Relaxed surfaces of ScIn3S6 (I41/amd)

Miller indices refer to the conventional cell with roughly a = 7.6 Å, c = 32.3 Å. A slab's termination, or an adsorbate's site, needn't be the most stable one. Unless it was free, the lattice is the bulk crystal's, which may come from another functional.

A (001) slab (12 In, 24 S and 4 Sc atoms), relaxed in r2SCAN:
40
Lattice="7.5808 0 0 0 7.5808 0 0 0 28.9066" pbc="T T F"
S 1.698 1.895 7.3
S 5.883 1.895 7.3
S 1.742 5.686 7.749
S 5.839 5.686 7.749
In 0 3.798 7.862
In 0 7.574 7.862
In 3.79 1.895 8.65
S 3.79 3.847 10.27
Sc 1.946 5.686 10.287
Sc 5.635 5.686 10.287
S 3.79 7.524 10.27
S 0 3.906 10.431
S 0 7.465 10.431
In 0 1.895 11.884
S 1.977 5.686 12.86
S 5.604 5.686 12.86
In 3.79 3.932 13.002
In 3.79 7.44 13.002
S 2.072 1.895 13.212
S 5.509 1.895 13.212
S 3.79 0.177 15.695
S 3.79 3.614 15.695
In 1.754 1.895 15.904
In 5.827 1.895 15.904
S 0 0.081 16.047
S 0 3.709 16.047
In 3.79 5.686 17.022
S 1.779 5.686 18.475
S 5.801 5.686 18.475
Sc 0 0.051 18.619
S 1.838 1.895 18.636
S 5.743 1.895 18.636
Sc 0 3.74 18.619
In 3.79 1.895 20.256
In 1.888 5.686 21.045
In 5.693 5.686 21.045
S 0 3.944 21.158
S 0 7.428 21.158
S 3.79 3.988 21.607
S 3.79 7.383 21.607
